Crystal record: SrCa2As2P (Amm2)

This crystal was built from Ca3As2P (P-62m; itself a constructed crystal) by replacing 33.3% of the Ca by Sr in an ordered pattern.

VASP relaxed the cell in HSE06, with PBE PAW potentials (P, Ca_sv, As, Sr_sv), a 450 eV cutoff, Gaussian smearing of 0.1 eV, 25% exact exchange screened at 0.2 1/Å, and energies, forces and stresses corrected to twice the k-points along each axis by r2SCAN's change. A copy was also relaxed with r2SCAN (VASP) and the machine-learned potential MACE-MPA-0.

Computing times, on virtual CPUs of a shared Intel Xeon server
Method | k-points | One run
HSE06 (VASP) | 3×3×3 | 10 min on 16 CPUs
r2SCAN (VASP) | 5×5×5 | 4.5 min on 2 CPUs
MACE-MPA-0 | n/a | under 1 s on 1 CPU
One run is the wall time to compute the 12-atom cell from scratch, at fixed geometry with those k-points, plus any analysis of its bands, orbitals and charges, which differs between methods. Semilocal runs correct the energies, forces and stresses of HSE06 (VASP) for a coarse k-mesh, and a single run's time leaves them out.

The formation energy's elemental references include orthorhombic P. The HSE06 k-mesh is coarse, which can put its gap about 0.05 eV off.

Orthorhombic, Amm2 (No. 38), with a = 5.976 Å, b = 13.701 Å, c = 7.947 Å
P 4c (0.308, 0, 0.007)
Ca 4d (0, 0.1531, 0.153), 2a (0, 0, 0.695), 2b (1/2, 0, 0.349)
Sr 4e (1/2, 0.3244, 0.324)
As 8f (0.209, 0.1633, 0.497)

Property | Method and value
Band gap (eV) | HSE06 gives 0.64, r2SCAN gives 0.30
Formation energy (eV/atom) | HSE06 gives −1.191, r2SCAN gives −1.273, MACE-MPA-0 gives −1.083
Volume per atom (Å³) | HSE06 gives 27.11, r2SCAN gives 27.18, MACE-MPA-0 gives 27.09
Bulk modulus (GPa) | MACE-MPA-0 gives 47

In HSE06 the valence edge is mainly As p. Local-orbital LDA in the program SIESTA disagrees on the band gap, giving 0.00 eV. PBEsol in the program GPAW disagrees on the band gap, giving 0.00 eV.

At 0 K, MACE-MPA-0 finds no imaginary vibration in a supercell of 24 atoms. Its HSE06 energy of mixing from Ca3As2P and Sr3As2P in the P-62m structure is +10 meV/atom.